Relaxed structures from a DFT study of the aqueous cleavage of the Ti-N bond of Ti(OH)3-NHTi(OH)3 (a cluster model of the oxidised surface of a nitride of Ti) by NH3; 3 further explicit waters

They can include metastable forms and fragments. Learned potentials proposed many of the starting structures.

The reactants' complex (16 H, 2 N, 9 O and 2 Ti atoms, singlet), relaxed in B3LYP-D4 in a continuum of water:
29
pbc="F F F"
O 1.815 0.697 -2.373
Ti 0.471 1.576 -1.891
O 0.2 3.12 -2.89
O -1.073 0.523 -1.813
N 0.757 2.029 0.1
Ti 0.181 0.559 1.572
O -0.719 -1.198 1.635
O 0.109 1.323 3.04
O 1.916 -0.217 1.47
N 2.11 -1.637 -0.897
O -0.731 -2.084 -0.904
O -3.352 -0.823 1.768
O -1.752 1.143 0.729
H -2.407 -1.127 1.846
H 0.814 3.44 -3.568
H -0.996 -0.447 -1.649
H 1.742 2.251 0.276
H -0.29 -1.851 2.208
H 1.184 -2.093 -0.979
H 2.625 0.059 2.068
H 2.133 -0.838 -1.574
H 2.189 -1.221 0.062
H 2.864 -2.305 -1.078
H -0.795 -1.834 0.06
H -1.366 -2.802 -1.042
H 0.234 2.888 0.305
H -3.65 -0.673 2.678
H -1.72 0.952 -0.246
H -2.49 0.591 1.088

The products' complex (16 H, 2 N, 9 O and 2 Ti atoms, singlet), relaxed in B3LYP-D4 in a continuum of water:
29
pbc="F F F"
O -1.989 0.336 1.959
Ti -2.988 0.545 0.626
O -2.953 -0.914 -0.479
O -4.711 1.086 1.048
N -1.985 2.054 -0.479
Ti 0.716 -1.02 -0.521
O 0.556 0.819 -0.956
O 2.295 -1.56 -0.449
O -0.669 -2.318 -0.267
N 0.478 -1.436 -2.677
O 4.122 0.24 0.45
O 2.339 1.213 2.277
O 0.465 -0.557 1.53
H 3.07 0.899 1.685
H -2.179 -1.538 -0.425
H -4.982 1.372 1.934
H -2.449 2.287 -1.363
H 1.33 1.327 -1.24
H 0.581 -2.429 -2.899
H -0.57 -3.241 -0.542
H -0.451 -1.156 -3.003
H 1.158 -0.93 -3.25
H -1.028 1.708 -0.705
H 4.879 -0.24 0.817
H 3.517 -0.461 0.091
H -1.88 2.929 0.044
H 2.667 1.084 3.18
H -0.454 -0.216 1.743
H 1.117 0.116 1.87

An intermediate (16 H, 2 N, 9 O and 2 Ti atoms, singlet), relaxed in B3LYP-D4 in a continuum of water:
29
pbc="F F F"
O -0.806 1.973 1.371
Ti -1.636 1.614 -0.294
O -0.59 2.107 -1.778
O -3.146 2.295 -0.352
N -1.804 -0.441 -0.296
Ti -0.193 -1.656 0.452
O -1.069 -3.239 0.174
O -0.257 -0.697 2.006
O 0.9 -1.205 -0.905
N 1.438 -2.806 1.463
O 1.925 2.084 1.468
O -0.348 -0.326 -3.345
O 1.958 1.205 -1.146
H -1.261 2.482 2.059
H -0.852 2.787 -2.417
H 0.937 2.115 1.494
H -2.645 -0.701 0.231
H -1.62 -3.686 0.837
H -0.448 0.27 1.963
H 1.363 -0.31 -0.968
H 1.114 -3.242 2.33
H 2.226 -2.202 1.713
H 1.81 -3.555 0.873
H 1.135 1.635 -1.473
H 2.211 3.004 1.57
H -1.979 -0.753 -1.258
H -0.476 0.548 -2.922
H 0.064 -0.845 -2.627
H 2.051 1.544 -0.223
